Relaxed point defects in Li3Ga3N4 (I-42m)

Each is one defect in a periodic cell, named by the atoms that it adds and removes. Nearby atoms may have rearranged, and its site needn't be the most stable one. Unless it was free, the lattice is the bulk crystal's, which may come from another functional.

N in place of one Li atom (Ga30Li29N41, charge -1, atomic moments summing to 0.7 μB), loosely relaxed in r2SCAN:
100
Lattice="-9.1901 4.595 0 -4.595 -9.1901 0 4.595 0 9.4209" pbc="T T T"
Li -4.633 -4.73 0
Li -6.955 -4.564 -0.001
Li -9.222 0.023 0.004
Li -4.573 -0.026 0.005
N -3.974 -7.478 1.011
N -12.199 -3.842 1.097
N -10.489 -1.203 1.145
N -10.254 -5.881 1.163
N -5.964 -5.59 1.228
N -3.432 -3.401 1.156
N -8.097 -3.331 1.155
N -5.799 -1.188 1.154
N -1.16 -1.178 1.156
N -8.001 1.192 1.158
N -3.318 1.172 1.155
Ga -2.356 -4.598 2.33
Ga -9.289 -2.264 2.344
Ga -4.611 -2.293 2.341
Ga -6.905 -0.006 2.338
Ga -2.26 -0.006 2.338
Ga -4.49 2.24 2.339
Ga -9.198 2.286 2.345
Ga -4.876 -6.65 2.392
Ga -11.328 -4.812 2.429
Ga -7.029 -4.471 2.363
N -3.545 -5.662 3.546
N -1.136 -3.486 3.513
N -5.747 -3.433 3.548
N -8.114 -1.104 3.523
N -3.483 -1.107 3.514
N -5.698 1.111 3.511
N -8.098 -5.688 3.565
N -10.299 -3.508 3.565
N 1.111 -1.161 3.567
N -1.163 1.136 3.565
Li -2.321 -9.164 4.725
Li -4.592 -6.886 4.708
Li -2.318 -6.882 4.68
Li -6.9 -4.597 4.692
Ga -4.622 -4.556 4.725
Li -2.326 -4.576 4.691
Ga -0.025 -4.589 4.703
Li -9.196 -2.298 4.741
Li -6.911 -2.277 4.729
Li -4.612 -2.268 4.689
Li -2.309 -2.289 4.685
Li -0.017 -2.295 4.702
Li -6.909 0.007 4.681
Ga -4.593 0.012 4.681
Li -2.313 0.01 4.699
Ga -0.014 0.012 4.674
Li -6.906 2.293 4.721
Li -4.639 2.313 4.696
Li -2.315 2.307 4.745
Ga -9.198 -4.589 4.766
N 1.095 -3.457 5.848
N -5.702 -1.075 5.848
N -3.505 -8.078 5.854
N -5.705 -5.698 5.877
N -1.137 -5.694 5.863
N -8.083 -3.471 5.892
N -3.493 -3.45 5.868
N -1.124 -1.105 5.859
N -3.491 1.121 5.868
N -5.727 3.473 5.886
Ga -6.9 -4.575 7.035
Ga -4.603 -2.264 7.041
Ga -6.886 0.049 7.024
Ga -2.296 0.011 7.048
Ga -4.579 -6.885 7.06
Ga -0.021 -6.863 7.145
Ga -2.31 -4.592 7.051
Ga -0.021 -2.298 7.055
Ga 2.259 0 7.055
Ga -4.584 2.304 7.062
N -7.991 -1.092 8.126
N -1.223 -8.027 8.171
N -3.382 -5.785 8.233
N -5.787 -3.371 8.183
N -1.224 -3.4 8.237
N -3.434 -1.153 8.234
N 1.167 -1.199 8.242
N -5.774 1.212 8.242
N -1.162 1.166 8.236
N -3.36 3.394 8.22
Li -6.603 -4.686 9.318
Li -9.123 -4.475 9.305
Ga -7.053 -2.281 9.295
Li -4.481 -6.937 9.408
Ga -2.121 -6.865 9.417
Li -4.536 -4.59 9.398
Li 2.25 -4.585 9.381
Li -0.026 -2.365 9.403
Li -4.701 -2.272 9.41
Ga -2.344 -2.277 9.399
Ga 2.296 -2.285 9.419
Li -2.305 0 9.399
Li 2.34 0.023 9.398
Ga -2.257 2.273 9.415
Li -4.572 2.374 9.409

N in place of one Li atom (Ga30Li29N41, charge -3, atomic moments summing to 0.7 μB), loosely relaxed in r2SCAN:
100
Lattice="-9.1901 4.595 0 -4.595 -9.1901 0 4.595 0 9.4209" pbc="T T T"
Li -4.578 -8.974 0.005
Li -4.617 -4.814 0.003
Ga -11.781 -2.281 0.014
Li -9.369 -2.26 0.029
Ga -6.974 -2.299 0.001
Li -4.595 -0.059 0.006
Li -9.19 0.049 0.012
N -4.622 -6.898 0.058
Li -11.41 -4.583 0.068
Li -6.986 -4.608 0.068
N -3.33 1.149 1.146
N -10.245 -5.862 1.165
N -3.42 -3.407 1.169
N -8.134 -3.319 1.191
N -5.811 -1.207 1.162
N -1.171 -1.191 1.152
N -10.45 -1.143 1.182
N -7.971 1.196 1.158
N -6.033 -5.576 1.386
N -12.34 -3.593 1.387
Ga -4.601 -6.888 2.093
Ga -2.321 -4.575 2.347
Ga -6.898 -0.012 2.348
Ga -2.27 -0.021 2.311
Ga -9.175 2.287 2.344
Ga -4.47 2.259 2.334
Ga -11.311 -4.728 2.42
Ga -7.045 -4.436 2.439
Ga -4.615 -2.307 2.354
Ga -9.295 -2.24 2.4
N -3.486 -5.678 3.504
N -1.104 -3.472 3.54
N -3.467 -1.127 3.51
N -5.679 1.095 3.502
N -1.124 1.088 3.466
N -8.113 -5.685 3.607
N -10.256 -3.491 3.634
N -5.742 -3.405 3.601
N 1.143 -1.179 3.55
N -8.095 -1.101 3.565
Li -4.604 -6.9 4.554
Ga -0.013 -0.013 4.61
Li -2.303 -9.171 4.702
Li -6.877 -6.889 4.661
Li -2.3 -6.889 4.72
Ga -4.6 -4.589 4.674
Li -2.304 -4.588 4.71
Li -4.59 -2.28 4.719
Li -2.297 -2.302 4.696
Li 0.02 -2.295 4.705
Li -6.889 -0.011 4.686
Ga -4.562 0.006 4.665
Li -2.289 0.001 4.674
Li -6.885 2.275 4.665
Li -4.627 2.299 4.688
Ga -9.184 -4.591 4.831
Li -6.891 -4.604 4.756
Ga -0.01 -4.592 4.75
Li -6.897 -2.279 4.801
Li -9.179 -2.3 4.867
N -3.538 -8.117 5.797
N 1.122 -3.43 5.836
N -5.652 -1.06 5.842
N -5.728 3.403 5.85
N -5.683 -5.72 5.859
N -1.127 -5.684 5.916
N -3.504 -3.468 5.877
N -1.126 -1.125 5.851
N -3.451 1.127 5.853
N -8.054 -3.493 5.965
Ga -4.549 -6.906 7.017
Ga 2.159 -0.153 6.988
Ga -2.285 -0.004 7.037
Ga -6.77 0.144 7.001
Ga -6.842 -4.58 7.092
Ga -2.33 -4.615 7.073
Ga -0.063 -2.362 7.057
Ga -4.633 -2.285 7.075
Ga -4.531 2.346 7.061
Ga 0 -6.893 7.346
N -1.403 -8.205 8.02
N -7.793 -0.99 8.048
N -3.368 -5.809 8.231
N 1.098 -1.288 8.241
N -3.436 -1.157 8.239
N -1.148 1.156 8.226
N -5.698 1.278 8.247
N -5.813 -3.385 8.257
N -1.26 -3.431 8.26
N -3.333 3.424 8.259
Li 2.253 -0.004 9.335
Li -4.425 -6.944 9.388
Ga -2.014 -6.903 9.414
Li -4.592 -4.596 9.386
Li -0.045 -2.444 9.414
Ga 2.296 -2.299 9.419
Li -6.854 0.005 9.363
Li -2.299 -0.002 9.396
Ga -2.215 2.29 9.411
Li -4.553 2.435 9.41

N in place of one Ga atom (Ga29Li30N41, charge +2, atomic moments summing to 1.4 μB), loosely relaxed in r2SCAN:
100
Lattice="-9.1901 4.595 0 -4.595 -9.1901 0 4.595 0 9.4209" pbc="T T T"
Li -4.582 -9.18 0.024
Ga -6.879 -6.906 0.01
Li -9.187 -4.585 0.007
Li -6.89 -4.596 0.029
Li -9.183 -2.317 0.01
Ga -6.891 -2.295 0.008
Li -4.604 -2.28 0.031
Li -6.897 0.007 0.04
Ga -6.913 2.331 0.037
Li -4.601 2.311 0.046
N -12.548 -3.349 1.098
N -10.393 -5.75 1.203
N -5.772 -5.803 1.192
N -8 -3.399 1.192
N -3.417 -3.429 1.175
N -10.372 -1.169 1.161
N -5.772 -1.187 1.191
N -1.227 -1.224 1.163
N -8.014 1.196 1.196
N -3.414 1.175 1.191
Ga -4.442 -6.792 2.272
Ga -2.312 -4.616 2.349
Ga -11.37 -4.399 2.271
Ga -0.171 -2.504 2.252
Ga -2.534 -0.19 2.253
Ga -6.905 -4.603 2.371
Ga -4.644 -2.374 2.366
Ga -9.151 -2.233 2.354
Ga -6.863 -0.005 2.384
Ga -4.61 2.313 2.386
N 0.904 -0.77 3.37
N -0.791 0.901 3.373
N -10.296 -3.426 3.55
N -8.085 -5.717 3.554
N -3.456 -5.727 3.559
N -5.712 -3.527 3.561
N -1.151 -3.474 3.561
N -3.495 -1.166 3.566
N -8.076 -1.066 3.557
N -5.698 1.121 3.558
N -0.264 -0.259 3.668
Li -4.516 -7.121 4.747
Li -2.245 -6.844 4.698
Ga -4.604 -4.661 4.731
Ga -9.241 -4.58 4.707
Li -6.921 -4.592 4.714
Li -2.302 -4.591 4.726
Ga 0.009 -4.519 4.731
Li -9.162 -2.253 4.707
Li -6.891 -2.298 4.721
Li -4.634 -2.333 4.723
Li -2.351 -2.343 4.74
Li -0.116 -1.962 4.715
Li -1.982 -0.112 4.714
Li -6.865 -0.011 4.721
Ga -4.534 -0.005 4.732
Li 2.074 0.096 4.731
Li -6.886 2.273 4.746
Li -4.605 2.3 4.719
Li -2.329 2.306 4.754
N -5.718 -5.766 5.875
N -1.107 -5.684 5.892
N -8.096 -3.487 5.873
N -3.499 -3.518 5.896
N 1.12 -3.43 5.876
N -5.682 -1.105 5.882
N -3.442 1.124 5.874
N -5.753 3.487 5.856
N -3.403 -7.99 6.076
N -1.266 -1.249 6.129
Ga -6.911 -4.594 7.048
Ga -9.187 -2.289 7.049
Ga -4.59 2.306 7.049
Ga -4.638 -6.839 7.144
Ga -2.3 -4.598 7.089
Ga 0.028 -2.353 7.119
Ga -4.583 -2.301 7.066
Ga -6.868 0.005 7.051
Ga -2.354 0.049 7.131
Ga 2.35 -0.038 7.11
N -5.767 -3.422 8.22
N -7.998 -1.161 8.212
N -5.769 1.19 8.232
N -3.421 3.419 8.245
N -1.162 -8.012 8.263
N -3.41 -5.773 8.295
N -1.185 -3.427 8.281
N -3.425 -1.181 8.278
N 1.193 -1.191 8.262
N -1.211 1.217 8.301
Ga -6.86 -2.265 9.332
Li 0.017 -6.883 9.373
Li -6.902 -4.573 9.371
Li 0.003 -4.599 9.409
Li 2.29 -4.594 9.415
Ga 2.278 -2.33 9.385
Li -4.601 0.001 9.402
Li -0.008 0.003 9.395
Li 2.326 -0.006 9.4
Li -4.607 2.328 9.369

N in place of one Ga atom (Ga29Li30N41, charge -2), loosely relaxed in r2SCAN:
100
Lattice="-9.1901 4.595 0 -4.595 -9.1901 0 4.595 0 9.4209" pbc="T T T"
Li -2.371 -4.594 0.016
Li -4.62 -2.356 0.009
Li -9.271 -2.279 0.007
Ga -2.302 -2.305 0.011
Li -9.21 0.008 0.003
Li -4.577 -0.032 0.007
Li -2.267 0.018 0.01
Li -9.17 2.324 0.02
Li -11.412 -4.61 0.052
N -10.252 -5.877 1.146
N -5.994 -5.556 1.1
N -10.439 -1.188 1.145
N -3.342 1.148 1.15
N -3.43 -3.446 1.178
N -8.113 -3.341 1.158
N -5.8 -1.209 1.174
N -1.164 -1.209 1.17
N -7.974 1.187 1.17
N -12.327 -3.498 1.318
Li -4.321 -5.378 1.959
N -3.874 -7.542 2.199
Ga -7.035 -4.526 2.328
Ga -4.492 2.201 2.338
Li -5.713 -6.95 2.437
Ga -11.237 -4.797 2.434
Ga -2.132 -4.475 2.399
Ga -4.667 -2.375 2.375
Ga -9.242 -2.262 2.365
Ga -2.377 -0.154 2.383
Ga -6.889 -0.013 2.358
Ga -9.1 2.346 2.368
N -5.749 -3.564 3.537
N 1.18 -1.084 3.537
N -5.681 1.077 3.538
N -8.084 -5.736 3.554
N -3.266 -5.472 3.555
N -10.255 -3.514 3.566
N -0.998 -3.385 3.566
N -3.572 -1.248 3.555
N -8.098 -1.101 3.551
N -1.461 0.894 3.63
Ga -0.002 0.247 4.541
Li -2.456 -6.878 4.59
Li -2.308 -9.165 4.749
Ga -4.554 -4.772 4.711
Li -6.864 -4.669 4.699
Li -4.652 -2.42 4.725
Li -6.927 -2.334 4.718
Li -2.292 -2.332 4.744
Li 0.051 -2.15 4.736
Ga -4.597 -0.056 4.719
Li -6.884 -0.016 4.713
Li -6.861 2.296 4.72
Li -4.56 2.263 4.712
Ga -9.164 -4.611 4.765
Ga 0.031 -4.553 4.758
Li -2.239 -4.506 4.758
Li -9.262 -2.291 4.76
Li -2.334 -0.207 4.772
Li -2.224 2.19 4.818
N -3.458 -8.104 5.872
N -5.745 -5.707 5.915
N -1.091 -5.678 5.91
N -8.082 -3.48 5.916
N -3.515 -3.502 5.907
N 1.148 -3.447 5.899
N -5.727 -1.137 5.892
N -1.092 -1.108 5.908
N -3.519 1.069 5.928
N -5.694 3.457 5.904
Ga -4.573 -6.905 6.932
Ga -6.89 -4.588 7.072
Ga -2.321 -4.607 7.061
Ga -4.579 -2.302 7.069
Ga -0.033 -2.268 7.068
Ga -6.87 0.029 7.062
Ga -2.264 -0.016 7.068
Ga 2.268 -0.017 7.07
Ga -4.59 2.282 7.088
Ga -0.022 -6.892 7.157
N -1.192 -8.042 8.225
N -3.411 -5.809 8.191
N -1.235 -3.381 8.233
N -8.016 -1.121 8.197
N -1.161 1.159 8.23
N -5.799 -3.402 8.259
N -3.438 -1.166 8.261
N 1.181 -1.207 8.274
N -5.778 1.186 8.274
N -3.384 3.424 8.297
Li -0.145 -4.69 9.225
Li -4.493 -6.961 9.345
Ga -7.011 -2.274 9.299
Li 0.007 -9.075 9.41
Ga -2.159 -6.843 9.383
Li -4.605 -4.623 9.366
Li -2.463 -4.545 9.382
Ga -2.342 -2.284 9.416
Li -2.303 -0.004 9.414
Ga -2.24 2.27 9.397

N in place of one Ga atom (Ga29Li30N41, charge -4), loosely relaxed in r2SCAN:
100
Lattice="-9.1901 4.595 0 -4.595 -9.1901 0 4.595 0 9.4209" pbc="T T T"
Li -4.622 -9.16 0.042
Ga -6.934 -6.851 -0.001
Li -4.622 -6.852 0.024
Li -11.516 -4.579 0.039
Li -6.935 -4.562 0.016
Li -4.624 -4.574 0.005
Li -2.326 -4.573 0.011
Ga -11.517 -2.277 0.01
Li -9.229 -2.281 0.012
Ga -6.924 -2.283 0.008
Li -4.614 -2.281 0.019
Ga -2.312 -2.28 0.014
Li -9.203 0.005 0
Li -2.33 0.022 0.029
Li -9.206 2.304 0.054
N -3.435 -7.951 1.14
N -10.376 -5.748 1.11
N -5.828 -5.702 1.136
N -1.225 -1.171 1.146
N -8.011 1.168 1.12
N -3.491 1.219 1.111
N -8.049 -3.376 1.194
N -3.433 -3.417 1.172
N -10.392 -1.154 1.17
N -5.8 -1.184 1.174
Ga -6.897 0.06 2.348
Ga -4.65 2.335 2.342
Ga -4.712 -6.857 2.376
Ga -11.587 -4.581 2.417
Ga -6.951 -4.598 2.376
Ga -2.311 -4.576 2.375
Ga -9.232 -2.265 2.377
Ga -4.612 -2.311 2.37
Ga 0.003 -2.189 2.432
Ga -2.35 0.094 2.385
N -1.39 1.374 3.39
N -3.487 -5.72 3.526
N -8.187 -5.638 3.549
N -1.13 -3.445 3.537
N -3.465 -1.169 3.516
N 0.422 -0.405 3.47
N -7.586 3.018 3.462
N -5.74 -3.52 3.554
N -10.373 -3.412 3.552
N -8.089 -1.062 3.551
N -5.624 1.059 3.553
Li -4.383 -7.887 4.471
Li -1.214 -0.188 4.493
Ga -4.646 -4.751 4.721
Ga -9.354 -4.556 4.724
Li -6.991 -4.617 4.734
Li -2.317 -4.57 4.712
Ga 0.018 -4.445 4.72
Li -4.596 -2.373 4.707
Li -6.91 -2.308 4.717
Li -9.229 -2.21 4.722
Li -6.816 -0.045 4.702
Ga -4.427 -0.019 4.716
Li -4.537 2.309 4.72
Li -2.335 -6.877 4.798
Li -2.274 -2.276 4.769
Li 0.205 -1.792 4.792
Li 1.825 -0.139 4.77
Li -2.269 2.254 4.785
Li -6.746 2.18 4.891
N -5.797 -5.679 5.938
N -1.099 -5.627 5.894
N -3.529 -3.534 5.882
N 1.15 -3.478 5.948
N -8.146 -3.448 5.892
N -5.671 -1.125 5.881
N -3.507 1.142 5.944
N -3.384 -7.991 6.044
N -1.185 -1.24 6.036
N -5.72 3.495 5.964
Ga -4.605 -6.905 6.984
Ga -2.27 -0.023 6.981
Ga -0.038 -6.851 7.079
Ga -6.946 -4.572 7.087
Ga -2.321 -4.579 7.08
Ga -4.594 -2.318 7.066
Ga -0.046 -2.294 7.095
Ga -6.866 0 7.072
Ga 2.272 0.058 7.099
Ga -4.603 2.311 7.1
N -1.216 1.197 8.231
N -1.173 -7.96 8.307
N -3.436 -5.72 8.261
N -5.818 -3.384 8.258
N -1.21 -3.427 8.308
N -8.01 -1.156 8.254
N -3.46 -1.203 8.269
N 1.173 -1.19 8.292
N -5.789 1.18 8.28
N -3.449 3.441 8.286
Li -4.623 -6.865 9.358
Li -4.624 -4.573 9.41
Li -2.329 0.005 9.363
Li -0.033 0.02 9.386
Ga -2.306 2.304 9.406

N in place of one Ga atom (Ga29Li30N41, charge +3, atomic moments summing to 0.7 μB), loosely relaxed in r2SCAN:
100
Lattice="-9.1901 4.595 0 -4.595 -9.1901 0 4.595 0 9.4209" pbc="T T T"
Li -6.903 -4.591 0.029
Li -9.182 -2.32 0.008
Ga -6.894 -2.294 0.003
Li -4.61 -2.28 0.024
Li -6.902 0.003 0.031
Li 0.005 0.003 0.048
Ga -6.92 2.325 0.018
Li -4.602 2.302 0.043
N -12.546 -3.351 1.149
N -10.388 -5.761 1.195
N -5.779 -5.793 1.187
N -8.011 -3.398 1.194
N -3.42 -3.434 1.178
N -10.378 -1.17 1.168
N -5.774 -1.189 1.195
N -1.241 -1.237 1.177
N -8.018 1.196 1.194
N -3.412 1.171 1.191
Ga -4.409 -6.676 2.221
Ga -11.232 -4.352 2.212
Ga -0.234 -2.583 2.203
Ga -2.624 -0.263 2.2
Ga -6.924 -4.593 2.376
Ga -2.313 -4.611 2.354
Ga -4.669 -2.394 2.365
Ga -9.127 -2.209 2.353
Ga -6.862 -0.007 2.384
Ga -4.602 2.3 2.391
N 0.87 -0.793 3.391
N -0.817 0.889 3.399
N -8.084 -5.72 3.553
N -3.462 -5.729 3.575
N -5.716 -3.536 3.565
N -1.157 -3.48 3.577
N -10.292 -3.426 3.564
N -3.506 -1.177 3.578
N -8.077 -1.065 3.561
N -5.702 1.119 3.558
N -0.082 -0.062 3.705
Li -2.249 -6.851 4.718
Ga -9.231 -4.59 4.722
Li -6.918 -4.583 4.714
Li -2.308 -4.591 4.739
Ga 0.006 -4.537 4.749
Li -9.159 -2.261 4.711
Li -6.893 -2.3 4.726
Li -4.639 -2.335 4.728
Li -0.066 -2.038 4.735
Li -2.064 -0.061 4.731
Li -6.876 -0.021 4.719
Ga -4.554 -0.007 4.743
Li 2.092 0.08 4.744
Li -4.597 2.296 4.713
Li -4.527 -7.101 4.772
Ga -4.61 -4.652 4.756
Li -2.345 -2.333 4.762
Li -6.839 2.238 4.811
Li -2.349 2.347 4.805
N -5.716 -5.766 5.886
N -1.11 -5.691 5.895
N -8.094 -3.489 5.875
N -3.499 -3.516 5.904
N 1.112 -3.43 5.876
N -5.693 -1.109 5.887
N -3.44 1.116 5.868
N -5.747 3.485 5.861
N -1.191 -1.175 6.03
N -3.417 -8.01 6.062
Ga -6.909 -4.597 7.047
Ga -9.19 -2.297 7.049
Ga -4.588 2.298 7.045
Ga -4.626 -6.859 7.145
Ga -2.299 -4.597 7.094
Ga -4.58 -2.296 7.069
Ga 0.005 -2.315 7.1
Ga -6.88 0.003 7.051
Ga -2.319 0.027 7.112
Ga 2.337 -0.032 7.104
N -5.773 -3.427 8.229
N -8.006 -1.168 8.221
N -5.772 1.184 8.229
N -3.43 3.422 8.244
N -1.157 -8.02 8.266
N -3.406 -5.778 8.299
N -1.187 -3.415 8.273
N -3.418 -1.184 8.27
N 1.186 -1.186 8.263
N -1.209 1.21 8.303
Ga -6.855 -2.262 9.323
Ga -2.283 -6.911 9.419
Li 0.015 -6.905 9.357
Li -6.929 -4.581 9.354
Li -4.591 -4.588 9.404
Li 0.001 -4.593 9.382
Li 2.289 -4.596 9.417
Ga 2.263 -2.34 9.359
Li -4.6 -0.004 9.378
Li -0.014 0 9.387
Li 2.335 -0.007 9.384
Li -4.613 2.335 9.352

N in place of one Ga atom (Ga29Li30N41, charge +1, atomic moments summing to 0.7 μB), loosely relaxed in r2SCAN:
100
Lattice="-9.1901 4.595 0 -4.595 -9.1901 0 4.595 0 9.4209" pbc="T T T"
Li -4.589 -9.18 0.016
Li -9.197 -6.872 0.031
Ga -6.878 -6.902 0.011
Li -9.182 -4.586 0.007
Li -6.885 -4.598 0.036
Li -2.304 -4.592 0.001
Li -9.179 -2.313 0.018
Ga -6.893 -2.297 0.01
Li -4.605 -2.287 0.035
Li -6.9 0.005 0.039
Ga -6.91 2.327 0.033
N -12.546 -3.347 1.097
N -1.231 -1.231 1.141
N -5.763 -5.796 1.204
N -10.392 -5.743 1.207
N -8.002 -3.401 1.202
N -3.411 -3.43 1.183
N -10.369 -1.168 1.167
N -5.776 -1.191 1.202
N -8.015 1.192 1.195
N -3.42 1.179 1.187
Ga -2.508 -0.167 2.25
Ga -4.429 -6.786 2.275
Ga -11.367 -4.388 2.272
Ga -0.156 -2.483 2.256
Ga -6.903 -4.602 2.378
Ga -2.303 -4.61 2.361
Ga -4.629 -2.365 2.373
Ga -9.155 -2.235 2.366
Ga -6.868 0 2.383
Ga -4.604 2.315 2.379
N 0.901 -0.792 3.301
N -0.812 0.891 3.304
N -0.303 -0.302 3.53
N -8.089 -5.713 3.558
N -3.448 -5.733 3.569
N -5.705 -3.526 3.565
N -1.142 -3.461 3.568
N -10.305 -3.418 3.557
N -3.477 -1.155 3.567
N -8.073 -1.064 3.561
N -5.694 1.123 3.557
Li -4.546 -7.201 4.741
Ga -4.599 -4.673 4.742
Ga -9.256 -4.576 4.719
Li -6.922 -4.591 4.717
Li -2.292 -4.604 4.726
Ga 0.015 -4.507 4.744
Li -6.892 -2.297 4.725
Li -4.623 -2.335 4.725
Li -9.18 -2.245 4.71
Li -0.107 -1.903 4.72
Li -1.924 -0.109 4.714
Li -6.858 -0.008 4.721
Ga -4.523 -0.002 4.735
Li 1.994 0.07 4.727
Li -4.61 2.304 4.721
Li -2.28 -6.876 4.794
Li -2.326 -2.327 4.757
Li -6.884 2.273 4.752
Li -2.336 2.31 4.765
N -5.716 -5.767 5.877
N -1.093 -5.669 5.895
N -8.097 -3.486 5.877
N -3.486 -3.512 5.896
N 1.126 -3.423 5.88
N -5.678 -1.105 5.882
N -3.446 1.126 5.88
N -5.759 3.49 5.86
N -3.49 -8.075 6.026
N -1.188 -1.169 6.124
Ga -6.901 -4.606 7.05
Ga -4.595 -6.914 7.107
Ga -0.004 -6.885 7.055
Ga -2.298 -4.606 7.098
Ga -4.576 -2.301 7.072
Ga 0.015 -2.32 7.12
Ga -6.874 0.014 7.053
Ga -2.32 0.045 7.128
Ga 2.275 0.006 7.075
Ga -4.598 2.314 7.051
N -5.766 -3.421 8.227
N -7.996 -1.16 8.219
N -5.769 1.184 8.233
N -1.166 -8.004 8.266
N -3.407 -5.776 8.3
N -1.187 -3.43 8.293
N -3.426 -1.184 8.284
N 1.183 -1.193 8.278
N -1.21 1.215 8.318
N -3.422 3.421 8.25
Ga -6.859 -2.263 9.332
Li 0.016 -6.885 9.379
Li -6.901 -4.574 9.374
Li 0.002 -4.596 9.417
Ga 2.274 -2.327 9.376
Li -4.598 -0.002 9.406
Li -0.01 0.002 9.407
Li 2.322 -0.008 9.381
Li -4.609 2.319 9.369

N in place of one Ga atom (Ga29Li30N41, charge -1, atomic moments summing to 0.7 μB), loosely relaxed in r2SCAN:
100
Lattice="-9.1901 4.595 0 -4.595 -9.1901 0 4.595 0 9.4209" pbc="T T T"
Ga -6.718 -6.857 0.043
Li -2.406 -4.57 0.013
Li -4.617 -2.378 0.006
Ga -2.301 -2.293 0.021
Li -2.294 0.017 0.014
Li -9.171 2.303 0.017
N -10.26 -5.884 1.143
N -10.45 -1.22 1.123
N -5.954 -5.571 1.177
N -12.31 -3.574 1.179
N -8.11 -3.355 1.154
N -3.432 -3.41 1.194
N -5.811 -1.188 1.163
N -1.155 -1.195 1.165
N -3.349 1.143 1.159
N -7.987 1.183 1.166
N -3.91 -7.616 1.887
Li -4.582 -4.722 2.169
Ga -7.088 -4.548 2.338
Ga -2.18 -4.55 2.382
Ga -9.242 -2.281 2.355
Ga -4.659 -2.245 2.373
Ga -2.308 -0.072 2.386
Ga -6.912 -0.007 2.355
Ga -4.486 2.178 2.351
Ga -9.137 2.328 2.364
Ga -11.198 -4.902 2.487
Li -5.289 -6.74 2.712
N -3.382 -5.539 3.509
N -5.724 -3.557 3.508
N -10.292 -3.527 3.548
N -1.036 -3.432 3.545
N -8.111 -1.117 3.54
N 1.159 -1.09 3.541
N -5.699 1.078 3.538
N -8.112 -5.734 3.567
N -3.545 -1.191 3.557
N -1.358 0.943 3.639
Li -2.475 -6.878 4.626
Li -6.874 -4.657 4.692
Ga 0.01 -4.577 4.747
Li -2.27 -4.545 4.725
Li -4.63 -2.41 4.708
Li -9.268 -2.304 4.749
Li -6.923 -2.339 4.702
Li -2.292 -2.33 4.725
Li 0.034 -2.207 4.724
Li -6.898 -0.035 4.704
Ga -4.608 -0.045 4.725
Ga -0.041 0.173 4.682
Li -6.876 2.286 4.736
Li -4.582 2.266 4.719
Ga -4.563 -4.766 4.765
Ga -9.185 -4.616 4.777
Li -2.346 -0.159 4.752
Li 2.265 0.029 4.768
Li -2.231 2.204 4.812
N -3.458 -8.111 5.908
N -5.756 -5.713 5.927
N -1.116 -5.698 5.892
N -8.092 -3.483 5.905
N -3.5 -3.508 5.898
N 1.131 -3.464 5.886
N -5.725 -1.142 5.886
N -1.095 -1.117 5.903
N -3.52 1.072 5.926
N -5.709 3.454 5.913
Ga -4.564 -6.895 6.959
Ga -4.564 -2.305 7.048
Ga -6.875 0.031 7.047
Ga -0.042 -6.899 7.146
Ga -6.909 -4.6 7.053
Ga -2.315 -4.621 7.065
Ga -0.026 -2.289 7.072
Ga -2.276 -0.017 7.069
Ga 2.275 -0.016 7.092
Ga -4.598 2.276 7.088
N -1.19 -8.037 8.245
N -3.383 -5.815 8.22
N -5.778 -3.422 8.231
N -1.22 -3.404 8.24
N -8.017 -1.132 8.175
N -1.162 1.152 8.228
N -3.432 -1.183 8.254
N 1.176 -1.214 8.273
N -5.79 1.181 8.274
N -3.378 3.411 8.289
Ga -6.918 -2.23 9.2
Li -0.124 -4.748 9.26
Li -9.207 -4.553 9.329
Li -6.73 -4.654 9.414
Li -4.562 -4.634 9.362
Li -2.404 -4.564 9.398
Li -4.637 -2.3 9.418
Ga -2.328 -2.299 9.412
Li -4.625 -0.004 9.415
Li -2.312 -0.017 9.411
Li 0.009 -0.036 9.419
Ga -2.248 2.248 9.393
Li 0.117 2.222 9.354
